Relaxed structures from a DFT study of W on Ga's site in GaP (F-43m)

They can include metastable forms and reference structures, such as a clean host or a free molecule. Learned potentials proposed many of the starting structures, and made any amorphous part.

A periodic cell (Ga107P108W, net moment 1 μB), relaxed in HSE06:
216
Lattice="0 0 16.3558 0 16.3559 0 -16.3559 0 0" pbc="T T T"
Ga -10.904 0 0
Ga -5.452 0 0.001
W 0 0 0.003
Ga -8.178 2.726 0
Ga -2.733 2.733 0.016
Ga -10.905 5.451 -0.001
Ga -5.451 5.451 0.001
Ga 0 5.452 0
Ga -13.63 8.178 0
Ga -8.178 8.178 0
Ga -2.726 8.178 0
Ga -10.905 10.905 0.001
Ga -5.451 10.905 -0.001
Ga 0 10.904 0
Ga -13.624 13.624 0.015
Ga -8.178 13.63 0
P -14.997 1.356 1.357
P -9.541 1.363 1.363
P -4.091 1.361 1.367
P -12.269 4.087 1.364
P -6.815 4.089 1.363
P -1.361 4.091 1.367
P -14.993 6.815 1.363
P -9.542 6.814 1.363
P -4.089 6.815 1.363
P -12.267 9.541 1.363
P -6.814 9.542 1.363
P -1.363 9.541 1.363
P -14.995 12.264 1.367
P -9.541 12.267 1.363
P -4.087 12.269 1.364
P -12.264 14.995 1.367
P -6.815 14.993 1.363
P -1.356 14.997 1.358
Ga -13.62 0 2.74
Ga -8.178 0 2.727
Ga -2.733 0 2.739
Ga -10.904 2.724 2.727
Ga -5.453 2.726 2.727
Ga 0.001 2.733 2.739
Ga -13.632 5.452 2.727
Ga -8.178 5.452 2.725
Ga -2.726 5.453 2.727
Ga -10.904 8.178 2.725
Ga -5.452 8.178 2.725
Ga 0 8.178 2.727
Ga -13.63 10.903 2.727
Ga -8.178 10.904 2.725
Ga -2.724 10.904 2.727
Ga -10.903 13.63 2.727
Ga -5.452 13.632 2.727
Ga 0 13.62 2.74
P -12.262 1.365 4.099
P -6.816 1.363 4.09
P -1.365 1.365 4.095
P -14.991 4.094 4.098
P -9.542 4.089 4.088
P -4.089 4.089 4.089
P -12.267 6.815 4.088
P -6.815 6.815 4.088
P -1.363 6.816 4.09
P -14.993 9.54 4.09
P -9.541 9.541 4.088
P -4.089 9.542 4.088
P -12.267 12.267 4.089
P -6.815 12.267 4.088
P -1.366 12.261 4.099
P -14.991 14.991 4.094
P -9.54 14.993 4.09
P -4.094 14.991 4.098
Ga -5.455 0.002 5.457
Ga 0 0 5.454
Ga -13.629 2.727 5.458
Ga -8.179 2.727 5.452
Ga -2.727 2.727 5.454
Ga -10.904 5.452 5.452
Ga -5.452 5.452 5.451
Ga -0.002 5.455 5.457
Ga -13.629 8.177 5.452
Ga -8.178 8.178 5.452
Ga -2.727 8.178 5.452
Ga -16.354 10.9 5.457
Ga -10.904 10.904 5.451
Ga -5.453 10.904 5.452
Ga -13.629 13.629 5.454
Ga -8.177 13.629 5.452
Ga -2.727 13.629 5.458
Ga -10.9 16.354 5.457
P -14.993 1.363 6.816
P -9.539 1.364 6.816
P -4.09 1.364 6.817
P -12.265 4.091 6.817
P -6.816 4.09 6.814
P -1.364 4.09 6.816
P -14.992 6.817 6.816
P -9.541 6.815 6.815
P -4.09 6.816 6.814
P -12.266 9.54 6.814
P -6.815 9.541 6.815
P -1.364 9.539 6.816
P -14.992 12.266 6.816
P -9.54 12.266 6.814
P -4.091 12.265 6.817
P -12.266 14.992 6.816
P -6.817 14.992 6.816
P -1.363 14.993 6.817
Ga -13.629 0 8.178
Ga -8.178 0 8.178
Ga -2.727 0 8.178
Ga -10.902 2.727 8.178
Ga -5.454 2.727 8.178
Ga 0 2.727 8.178
Ga -13.629 5.453 8.179
Ga -8.178 5.452 8.178
Ga -2.727 5.454 8.178
Ga -10.904 8.178 8.178
Ga -5.452 8.178 8.178
Ga 0 8.178 8.178
Ga -13.629 10.902 8.177
Ga -8.178 10.903 8.178
Ga -2.727 10.902 8.178
Ga -10.902 13.629 8.177
Ga -5.453 13.629 8.179
Ga 0 13.629 8.178
P -12.265 1.364 9.539
P -6.817 1.364 9.54
P -1.363 1.363 9.54
P -14.992 4.09 9.54
P -9.54 4.09 9.542
P -4.091 4.091 9.539
P -12.266 6.816 9.542
P -6.815 6.815 9.541
P -1.364 6.817 9.54
P -14.992 9.539 9.539
P -9.541 9.541 9.541
P -4.09 9.54 9.542
P -12.265 12.265 9.539
P -6.816 12.266 9.542
P -1.364 12.265 9.539
P -14.993 14.993 9.539
P -9.539 14.992 9.539
P -4.09 14.992 9.54
Ga -10.901 0.001 10.899
Ga -5.455 -0.001 10.9
Ga 0 0 10.903
Ga -13.629 2.727 10.902
Ga -8.177 2.726 10.904
Ga -2.727 2.727 10.899
Ga -10.904 5.452 10.905
Ga -5.452 5.452 10.904
Ga 0.001 5.455 10.899
Ga -13.629 8.179 10.904
Ga -8.178 8.178 10.904
Ga -2.726 8.177 10.904
Ga -10.904 10.904 10.904
Ga -5.452 10.904 10.905
Ga -0.001 10.901 10.899
Ga -13.629 13.629 10.898
Ga -8.178 13.63 10.904
Ga -2.727 13.629 10.902
P -14.991 1.365 12.261
P -9.54 1.363 12.266
P -4.093 1.365 12.258
P -12.267 4.089 12.267
P -6.814 4.089 12.268
P -1.365 4.093 12.258
P -14.993 6.816 12.266
P -9.541 6.815 12.268
P -4.089 6.815 12.268
P -12.267 9.542 12.268
P -6.815 9.541 12.268
P -1.363 9.541 12.266
P -14.991 12.262 12.257
P -9.542 12.267 12.268
P -4.089 12.267 12.267
P -12.262 14.991 12.257
P -6.816 14.993 12.266
P -1.365 14.991 12.262
Ga -13.622 -0.001 13.618
Ga -8.178 0 13.629
Ga -2.734 -0.001 13.618
Ga -10.903 2.726 13.629
Ga -5.452 2.724 13.629
Ga 0 2.734 13.617
Ga -13.63 5.453 13.628
Ga -8.178 5.452 13.63
Ga -2.724 5.452 13.629
Ga -10.904 8.178 13.63
Ga -5.452 8.178 13.63
Ga 0 8.178 13.629
Ga -13.632 10.904 13.629
Ga -8.178 10.904 13.63
Ga -2.726 10.903 13.629
Ga -10.904 13.632 13.629
Ga -5.453 13.63 13.629
Ga 0.001 13.622 13.619
P -12.264 1.361 14.989
P -6.815 1.363 14.993
P -1.356 1.356 14.999
P -14.995 4.092 14.989
P -9.541 4.089 14.993
P -4.086 4.087 14.992
P -12.267 6.815 14.992
P -6.814 6.814 14.993
P -1.363 6.815 14.993
P -14.993 9.541 14.993
P -9.542 9.542 14.993
P -4.089 9.541 14.993
P -12.269 12.269 14.992
P -6.815 12.267 14.993
P -1.36 12.264 14.989
P -15.001 15.001 14.999
P -9.541 14.993 14.993
P -4.092 14.995 14.989
Ga -13.623 2.732 16.339
Ga -2.732 13.623 16.339

A periodic cell (Ga107P108W, charge +1, net moment 2 μB), relaxed in HSE06:
216
Lattice="0 0 16.3558 0 16.3559 0 -16.3559 0 0" pbc="T T T"
Ga -10.893 0 0
Ga -5.463 0 0
Ga -8.178 2.728 0
Ga -2.747 2.747 0.026
Ga -5.454 5.454 0.003
Ga 0 5.463 0
Ga -13.627 8.178 0
Ga -8.178 8.177 0
Ga -2.728 8.178 0
Ga -10.901 10.901 0.004
Ga 0 10.893 0
Ga -13.607 13.607 0.026
Ga -8.178 13.628 0
W -16.351 16.351 0.005
P -14.992 1.365 1.364
P -9.538 1.363 1.364
P -4.1 1.365 1.364
P -12.265 4.09 1.367
P -6.817 4.091 1.363
P -1.365 4.1 1.364
P -14.992 6.818 1.363
P -9.541 6.815 1.363
P -4.09 6.817 1.363
P -12.265 9.539 1.363
P -6.815 9.541 1.363
P -1.363 9.538 1.364
P -14.991 12.256 1.365
P -9.539 12.265 1.363
P -4.09 12.265 1.367
P -12.256 14.991 1.365
P -6.818 14.992 1.364
P -1.365 14.992 1.364
Ga -8.178 0 2.729
Ga -2.749 0.027 2.749
Ga -10.899 2.725 2.726
Ga -5.461 2.733 2.733
Ga -0.027 2.749 2.749
Ga -13.63 5.457 2.726
Ga -8.179 5.454 2.727
Ga -2.733 5.461 2.733
Ga -10.902 8.177 2.728
Ga -5.454 8.178 2.727
Ga 0 8.178 2.729
Ga -13.623 10.895 2.733
Ga -8.177 10.902 2.728
Ga -2.725 10.899 2.726
Ga -16.33 13.607 2.749
Ga -10.896 13.623 2.733
Ga -5.457 13.63 2.726
Ga -13.607 16.33 2.749
P -12.265 1.366 4.091
P -6.817 1.363 4.091
P -1.364 1.364 4.101
P -14.989 4.09 4.09
P -9.542 4.089 4.089
P -4.091 4.091 4.091
P -12.267 6.815 4.089
P -6.816 6.816 4.089
P -1.363 6.817 4.09
P -14.992 9.539 4.09
P -9.54 9.54 4.089
P -4.089 9.542 4.089
P -12.265 12.265 4.091
P -6.815 12.267 4.089
P -1.367 12.265 4.091
P -14.991 14.991 4.1
P -9.539 14.992 4.09
P -4.09 14.989 4.091
Ga -5.455 0.003 5.455
Ga 0 0 5.463
Ga -13.63 2.725 5.457
Ga -8.179 2.727 5.454
Ga -2.733 2.733 5.461
Ga -10.903 5.453 5.453
Ga -5.454 5.454 5.455
Ga -0.003 5.455 5.455
Ga -13.628 8.177 5.454
Ga -8.178 8.178 5.453
Ga -2.727 8.179 5.454
Ga -16.352 10.901 5.455
Ga -10.902 10.902 5.454
Ga -5.453 10.903 5.453
Ga -13.623 13.623 5.461
Ga -8.177 13.628 5.454
Ga -2.725 13.63 5.457
Ga -10.901 16.352 5.455
P -14.992 1.363 6.817
P -9.541 1.363 6.815
P -4.091 1.363 6.817
P -12.267 4.089 6.814
P -6.816 4.089 6.815
P -1.363 4.091 6.817
P -14.992 6.815 6.815
P -9.541 6.815 6.815
P -4.089 6.816 6.815
P -12.266 9.54 6.815
P -6.815 9.541 6.815
P -1.363 9.541 6.815
P -14.993 12.265 6.817
P -9.54 12.266 6.815
P -4.089 12.267 6.814
P -12.265 14.992 6.817
P -6.815 14.992 6.815
P -1.364 14.992 6.818
Ga -13.628 0 8.178
Ga -8.178 0 8.178
Ga -2.728 0 8.178
Ga -10.902 2.727 8.177
Ga -5.454 2.727 8.179
Ga 0 2.728 8.178
Ga -13.628 5.454 8.177
Ga -8.178 5.453 8.178
Ga -2.727 5.454 8.179
Ga -10.903 8.178 8.178
Ga -5.453 8.178 8.178
Ga 0 8.177 8.178
Ga -13.628 10.902 8.179
Ga -8.178 10.903 8.178
Ga -2.727 10.902 8.177
Ga -10.902 13.628 8.179
Ga -5.454 13.628 8.178
Ga 0 13.627 8.178
P -12.265 1.363 9.539
P -6.814 1.363 9.542
P -1.364 1.364 9.538
P -14.993 4.091 9.539
P -9.54 4.089 9.54
P -4.089 4.089 9.542
P -12.266 6.816 9.54
P -6.815 6.815 9.541
P -1.363 6.814 9.542
P -14.992 9.541 9.541
P -9.541 9.541 9.541
P -4.089 9.54 9.54
P -12.267 12.267 9.542
P -6.816 12.266 9.541
P -1.363 12.265 9.539
P -14.992 14.992 9.539
P -9.541 14.992 9.541
P -4.09 14.993 9.539
Ga -10.901 0.004 10.901
Ga 0 0 10.893
Ga -13.623 2.733 10.895
Ga -8.177 2.727 10.902
Ga -2.726 2.726 10.899
Ga -16.352 5.454 10.902
Ga -10.902 5.454 10.902
Ga -5.453 5.453 10.903
Ga -13.629 8.179 10.902
Ga -8.178 8.178 10.903
Ga -2.727 8.177 10.902
Ga -10.903 10.903 10.903
Ga -5.454 10.902 10.902
Ga -0.004 10.901 10.901
Ga -13.63 13.63 10.899
Ga -8.178 13.629 10.902
Ga -2.733 13.623 10.895
Ga -5.454 16.353 10.902
P -14.992 1.365 12.256
P -9.539 1.363 12.265
P -4.089 1.367 12.267
P -12.265 4.091 12.265
P -6.814 4.089 12.267
P -1.367 4.089 12.266
P -14.993 6.817 12.265
P -9.54 6.816 12.266
P -4.089 6.815 12.267
P -12.267 9.542 12.267
P -6.816 9.54 12.267
P -1.363 9.539 12.265
P -14.989 12.266 12.266
P -9.542 12.267 12.267
P -4.09 12.266 12.265
P -12.266 14.989 12.266
P -6.817 14.993 12.265
P -1.365 14.992 12.256
Ga -13.608 0.027 13.607
Ga -8.178 0 13.628
Ga -16.33 2.747 13.609
Ga -10.895 2.733 13.623
Ga -5.456 2.726 13.63
Ga -13.623 5.461 13.623
Ga -8.177 5.454 13.628
Ga -2.726 5.457 13.63
Ga -10.902 8.179 13.628
Ga -5.454 8.177 13.628
Ga 0 8.178 13.627
Ga -13.63 10.899 13.63
Ga -8.179 10.902 13.629
Ga -2.733 10.896 13.623
Ga -10.899 13.631 13.63
Ga -5.461 13.624 13.623
Ga -0.027 13.608 13.607
Ga -2.747 16.33 13.609
P -12.255 1.364 14.992
P -6.818 1.364 14.992
P -1.358 1.358 14.998
P -14.992 4.1 14.991
P -9.539 4.091 14.992
P -4.089 4.09 14.989
P -12.265 6.817 14.992
P -6.814 6.814 14.993
P -1.364 6.818 14.992
P -14.992 9.538 14.992
P -9.541 9.541 14.993
P -4.091 9.539 14.993
P -12.265 12.265 14.989
P -6.817 12.265 14.993
P -1.364 12.255 14.992
P -14.992 14.992 14.991
P -9.538 14.992 14.992
P -4.1 14.992 14.991
Ga -13.608 2.749 16.329
Ga -2.749 13.607 16.329
Ga -10.901 5.455 16.352
Ga -5.455 10.901 16.352

A periodic cell (Ga107P108W, charge -1), relaxed in HSE06:
216
Lattice="0 0 16.3558 0 16.3559 0 -16.3559 0 0" pbc="T T T"
Ga -10.912 0 0
Ga -5.443 0 0
Ga -13.632 2.721 0.014
Ga -8.178 2.725 0
Ga 0 5.443 0
Ga -10.902 5.454 0.001
Ga -5.455 5.455 -0.001
Ga -13.631 8.178 0
Ga -8.178 8.178 0.001
Ga -2.725 8.178 0
Ga -10.902 10.902 -0.001
Ga -5.454 10.902 0.001
Ga 0 10.912 0
Ga -8.178 13.631 0
Ga -2.721 13.632 0.014
P -15.011 1.341 1.345
P -1.341 15.011 1.345
P -9.542 1.363 1.362
P -4.087 1.363 1.365
P -12.261 4.096 1.363
P -6.815 4.089 1.364
P -1.363 4.087 1.365
P -14.993 6.814 1.362
P -9.539 6.817 1.364
P -4.089 6.815 1.364
P -12.267 9.541 1.363
P -6.817 9.539 1.364
P -1.363 9.542 1.362
P -14.992 12.269 1.364
P -9.541 12.267 1.363
P -4.096 12.261 1.363
P -12.269 14.992 1.364
P -6.814 14.993 1.362
Ga -13.632 0.013 2.724
Ga -8.178 0 2.725
Ga -16.342 2.721 2.724
Ga -10.905 2.727 2.726
Ga -5.447 2.721 2.721
Ga -2.721 5.447 2.721
Ga -13.629 5.451 2.726
Ga -8.177 5.451 2.725
Ga -10.905 8.179 2.725
Ga -5.451 8.177 2.725
Ga 0 8.178 2.725
Ga -13.635 10.909 2.721
Ga -8.179 10.905 2.725
Ga -2.727 10.905 2.726
Ga -10.909 13.635 2.721
Ga -5.451 13.629 2.727
Ga -0.013 13.632 2.724
Ga -2.721 16.342 2.724
P -12.261 1.364 4.095
P -6.815 1.364 4.09
P -1.364 1.364 4.087
P -14.993 4.096 4.095
P -9.54 4.09 4.09
P -4.088 4.088 4.088
P -12.266 6.816 4.09
P -6.815 6.815 4.089
P -1.364 6.815 4.089
P -14.993 9.541 4.089
P -9.541 9.541 4.089
P -4.09 9.54 4.09
P -12.268 12.268 4.088
P -6.816 12.266 4.09
P -1.364 12.261 4.095
P -14.992 14.992 4.087
P -9.541 14.993 4.089
P -4.096 14.993 4.095
Ga 0 0 5.444
Ga -2.721 2.721 5.447
Ga -5.45 5.45 5.45
Ga -10.906 10.906 5.45
Ga -13.635 13.635 5.447
Ga -10.902 0.001 5.454
Ga -5.454 -0.001 5.454
Ga -13.63 2.727 5.451
Ga -8.177 2.725 5.451
Ga -10.904 5.452 5.451
Ga 0.001 5.454 5.454
Ga -13.631 8.179 5.451
Ga -8.178 8.178 5.451
Ga -2.725 8.177 5.451
Ga -5.452 10.904 5.451
Ga -0.001 10.902 5.454
Ga -8.179 13.631 5.451
Ga -2.727 13.63 5.451
P -14.993 1.363 6.814
P -9.539 1.364 6.817
P -4.089 1.364 6.815
P -12.266 4.09 6.816
P -6.815 4.089 6.815
P -1.364 4.089 6.815
P -14.992 6.817 6.817
P -9.541 6.815 6.815
P -4.089 6.815 6.815
P -12.267 9.541 6.814
P -6.815 9.541 6.815
P -1.364 9.539 6.817
P -14.993 12.267 6.815
P -9.541 12.267 6.814
P -4.09 12.266 6.816
P -12.267 14.993 6.815
P -6.817 14.992 6.817
P -1.363 14.993 6.814
Ga -13.631 0 8.178
Ga -8.178 -0.001 8.178
Ga -2.725 0 8.178
Ga -10.904 2.725 8.178
Ga -5.451 2.725 8.177
Ga 0 2.725 8.178
Ga -13.631 5.451 8.179
Ga -8.178 5.451 8.178
Ga -2.725 5.451 8.177
Ga -10.905 8.178 8.178
Ga -5.451 8.178 8.178
Ga 0.001 8.178 8.178
Ga -13.631 10.905 8.177
Ga -8.178 10.905 8.178
Ga -2.725 10.905 8.178
Ga -10.905 13.631 8.177
Ga -5.451 13.631 8.179
Ga 0 13.631 8.178
P -12.266 1.364 9.541
P -6.817 1.364 9.538
P -1.362 1.362 9.542
P -14.992 4.089 9.541
P -9.541 4.089 9.541
P -4.089 4.089 9.54
P -12.267 6.815 9.541
P -6.815 6.815 9.541
P -1.364 6.817 9.538
P -14.992 9.539 9.539
P -9.541 9.541 9.541
P -4.089 9.541 9.541
P -12.266 12.266 9.54
P -6.815 12.267 9.541
P -1.364 12.266 9.541
P -14.993 14.993 9.542
P -9.539 14.992 9.539
P -4.089 14.992 9.541
Ga -10.902 -0.001 10.902
Ga -5.455 0.001 10.901
Ga 0 0 10.913
Ga -13.635 2.721 10.909
Ga -8.179 2.725 10.905
Ga -2.726 2.726 10.905
Ga -10.906 5.45 10.906
Ga -5.451 5.451 10.905
Ga -0.001 5.455 10.901
Ga -13.631 8.177 10.905
Ga -8.178 8.178 10.905
Ga -2.725 8.179 10.905
Ga -10.904 10.904 10.904
Ga -5.45 10.906 10.906
Ga 0.001 10.902 10.902
Ga -13.629 13.629 10.905
Ga -8.177 13.631 10.905
Ga -2.721 13.635 10.909
P -14.991 1.363 12.269
P -9.541 1.364 12.267
P -4.096 1.363 12.26
P -12.268 4.088 12.268
P -6.816 4.089 12.266
P -1.363 4.096 12.26
P -14.992 6.815 12.267
P -9.541 6.815 12.267
P -4.089 6.816 12.266
P -12.266 9.54 12.266
P -6.815 9.541 12.267
P -1.364 9.541 12.267
P -14.993 12.261 12.26
P -9.54 12.266 12.266
P -4.088 12.268 12.268
P -12.261 14.993 12.26
P -6.815 14.992 12.267
P -1.363 14.991 12.269
Ga -8.178 0 13.631
Ga -2.725 0.011 13.631
Ga -10.909 2.721 13.635
Ga -5.451 2.726 13.63
Ga -0.011 2.725 13.631
Ga -13.635 5.447 13.635
Ga -8.179 5.451 13.631
Ga -2.726 5.451 13.63
Ga -10.904 8.177 13.631
Ga -5.451 8.179 13.631
Ga 0 8.178 13.631
Ga -13.63 10.905 13.629
Ga -8.177 10.904 13.631
Ga -2.721 10.909 13.635
Ga -16.342 13.632 13.635
Ga -10.905 13.63 13.629
Ga -5.447 13.635 13.635
Ga -13.632 16.342 13.635
P -12.269 1.364 14.992
P -6.814 1.362 14.994
P -1.351 1.351 15.005
P -14.991 4.087 14.993
P -9.541 4.089 14.992
P -4.096 4.096 14.992
P -12.266 6.815 14.992
P -6.817 6.817 14.992
P -1.362 6.814 14.994
P -14.993 9.542 14.993
P -9.539 9.539 14.992
P -4.089 9.541 14.992
P -12.261 12.261 14.992
P -6.815 12.266 14.992
P -1.364 12.269 14.992
P -15.011 15.011 15.014
P -9.542 14.993 14.993
P -4.087 14.991 14.993
Ga -2.725 2.725 16.345
Ga -13.632 13.632 16.343
W -0.003 0.003 16.353

A periodic cell (Ga107P108W, net moment 1 μB), relaxed in HSE06:
216
Lattice="0 0 16.3558 0 16.3559 0 -16.3559 0 0" pbc="T T T"
Ga -10.904 0 0
Ga -5.452 0 0
W 0 0 0.002
Ga -8.178 2.726 0
Ga -2.733 2.733 0.016
Ga -10.905 5.451 -0.001
Ga -5.451 5.451 0.001
Ga 0 5.452 0
Ga -13.63 8.178 0
Ga -8.178 8.178 0
Ga -2.726 8.178 0
Ga -10.905 10.905 0.001
Ga -5.451 10.905 -0.001
Ga 0 10.904 0
Ga -13.624 13.624 0.016
Ga -8.178 13.63 0
P -14.998 1.356 1.357
P -9.541 1.363 1.363
P -4.092 1.361 1.367
P -12.269 4.087 1.364
P -6.815 4.089 1.363
P -1.361 4.092 1.367
P -14.993 6.815 1.363
P -9.542 6.814 1.363
P -4.089 6.815 1.363
P -12.267 9.541 1.363
P -6.814 9.542 1.363
P -1.363 9.541 1.363
P -14.995 12.264 1.367
P -9.541 12.267 1.363
P -4.087 12.269 1.364
P -12.264 14.995 1.367
P -6.815 14.993 1.363
P -1.355 14.998 1.357
Ga -13.621 0 2.739
Ga -8.178 0 2.727
Ga -2.733 0 2.738
Ga -10.904 2.724 2.727
Ga -5.453 2.726 2.727
Ga 0 2.733 2.738
Ga -13.632 5.452 2.727
Ga -8.178 5.452 2.726
Ga -2.726 5.453 2.727
Ga -10.904 8.178 2.726
Ga -5.452 8.178 2.726
Ga 0 8.178 2.727
Ga -13.63 10.903 2.727
Ga -8.178 10.904 2.726
Ga -2.724 10.904 2.727
Ga -10.903 13.63 2.727
Ga -5.452 13.632 2.727
Ga -0.001 13.62 2.739
P -12.262 1.365 4.099
P -6.816 1.363 4.09
P -1.365 1.365 4.094
P -14.991 4.094 4.098
P -9.542 4.089 4.088
P -4.089 4.089 4.089
P -12.267 6.815 4.088
P -6.815 6.815 4.088
P -1.363 6.816 4.09
P -14.993 9.54 4.09
P -9.541 9.541 4.088
P -4.089 9.542 4.088
P -12.267 12.267 4.089
P -6.814 12.267 4.088
P -1.365 12.262 4.099
P -14.992 14.991 4.094
P -9.54 14.993 4.09
P -4.094 14.991 4.098
Ga -10.9 -0.001 5.457
Ga -5.455 0.002 5.457
Ga 0 0 5.453
Ga -13.629 2.727 5.458
Ga -8.178 2.727 5.452
Ga -2.727 2.727 5.453
Ga -10.904 5.453 5.452
Ga -5.452 5.452 5.451
Ga -0.001 5.455 5.457
Ga -13.629 8.177 5.452
Ga -8.178 8.178 5.452
Ga -2.726 8.179 5.452
Ga -10.904 10.904 5.451
Ga -5.452 10.904 5.452
Ga 0.001 10.9 5.457
Ga -13.629 13.629 5.453
Ga -8.177 13.629 5.452
Ga -2.727 13.629 5.458
P -14.993 1.363 6.816
P -9.539 1.364 6.817
P -4.09 1.364 6.816
P -12.265 4.091 6.817
P -6.816 4.09 6.814
P -1.364 4.09 6.816
P -14.992 6.817 6.816
P -9.541 6.815 6.815
P -4.09 6.816 6.814
P -12.266 9.54 6.814
P -6.815 9.541 6.815
P -1.364 9.539 6.817
P -14.992 12.266 6.816
P -9.54 12.266 6.814
P -4.091 12.265 6.817
P -12.266 14.992 6.816
P -6.816 14.992 6.816
P -1.363 14.993 6.816
Ga -13.629 0 8.178
Ga -8.178 0 8.178
Ga -2.727 0 8.178
Ga -10.902 2.727 8.178
Ga -5.454 2.727 8.178
Ga 0 2.727 8.178
Ga -13.629 5.454 8.179
Ga -8.178 5.453 8.178
Ga -2.727 5.454 8.178
Ga -10.904 8.178 8.178
Ga -5.452 8.178 8.178
Ga 0 8.178 8.178
Ga -13.629 10.902 8.177
Ga -8.178 10.904 8.178
Ga -2.727 10.902 8.178
Ga -10.902 13.629 8.177
Ga -5.453 13.629 8.179
Ga 0 13.629 8.178
P -12.266 1.364 9.539
P -6.817 1.364 9.54
P -1.363 1.363 9.539
P -14.992 4.09 9.539
P -9.54 4.09 9.542
P -4.091 4.091 9.539
P -12.266 6.816 9.542
P -6.815 6.815 9.541
P -1.364 6.817 9.54
P -14.992 9.539 9.539
P -9.541 9.541 9.541
P -4.09 9.54 9.542
P -12.265 12.265 9.539
P -6.816 12.266 9.542
P -1.364 12.266 9.539
P -14.993 14.993 9.539
P -9.539 14.992 9.539
P -4.09 14.992 9.539
Ga -10.901 0.002 10.899
Ga -5.455 -0.001 10.9
Ga 0 0 10.903
Ga -13.629 2.727 10.902
Ga -8.177 2.727 10.904
Ga -2.727 2.727 10.899
Ga -10.904 5.452 10.905
Ga -5.452 5.452 10.904
Ga 0.001 5.455 10.899
Ga -13.629 8.179 10.904
Ga -8.178 8.178 10.904
Ga -2.726 8.177 10.904
Ga -10.904 10.904 10.904
Ga -5.452 10.904 10.905
Ga -0.001 10.901 10.899
Ga -13.629 13.629 10.898
Ga -8.179 13.629 10.904
Ga -2.727 13.629 10.902
P -14.991 1.365 12.261
P -9.54 1.363 12.266
P -4.093 1.365 12.258
P -12.267 4.089 12.267
P -6.814 4.089 12.268
P -1.365 4.094 12.258
P -14.993 6.816 12.266
P -9.541 6.816 12.268
P -4.089 6.815 12.268
P -12.267 9.542 12.268
P -6.815 9.541 12.268
P -1.363 9.541 12.266
P -14.991 12.262 12.257
P -9.542 12.267 12.268
P -4.089 12.267 12.267
P -12.262 14.991 12.257
P -6.816 14.993 12.266
P -1.365 14.991 12.261
Ga -13.622 0 13.618
Ga -8.178 0 13.629
Ga -2.734 -0.001 13.617
Ga -10.903 2.726 13.629
Ga -5.452 2.724 13.629
Ga 0 2.734 13.617
Ga -13.63 5.454 13.629
Ga -8.178 5.452 13.63
Ga -2.724 5.452 13.629
Ga -10.904 8.178 13.63
Ga -5.452 8.178 13.63
Ga 0 8.178 13.629
Ga -13.632 10.904 13.629
Ga -8.178 10.904 13.63
Ga -2.726 10.903 13.629
Ga -10.904 13.632 13.629
Ga -5.453 13.63 13.629
Ga 0.001 13.622 13.618
P -12.264 1.361 14.989
P -6.815 1.363 14.993
P -1.356 1.356 14.998
P -14.995 4.092 14.989
P -9.541 4.089 14.993
P -4.087 4.087 14.992
P -12.267 6.815 14.993
P -6.815 6.815 14.993
P -1.363 6.815 14.993
P -14.993 9.541 14.993
P -9.542 9.542 14.994
P -4.089 9.541 14.993
P -12.27 12.27 14.992
P -6.815 12.267 14.993
P -1.361 12.264 14.989
P -15.001 15.001 14.999
P -9.541 14.993 14.993
P -4.092 14.995 14.989
Ga -13.623 2.733 16.339
Ga -2.732 13.623 16.339
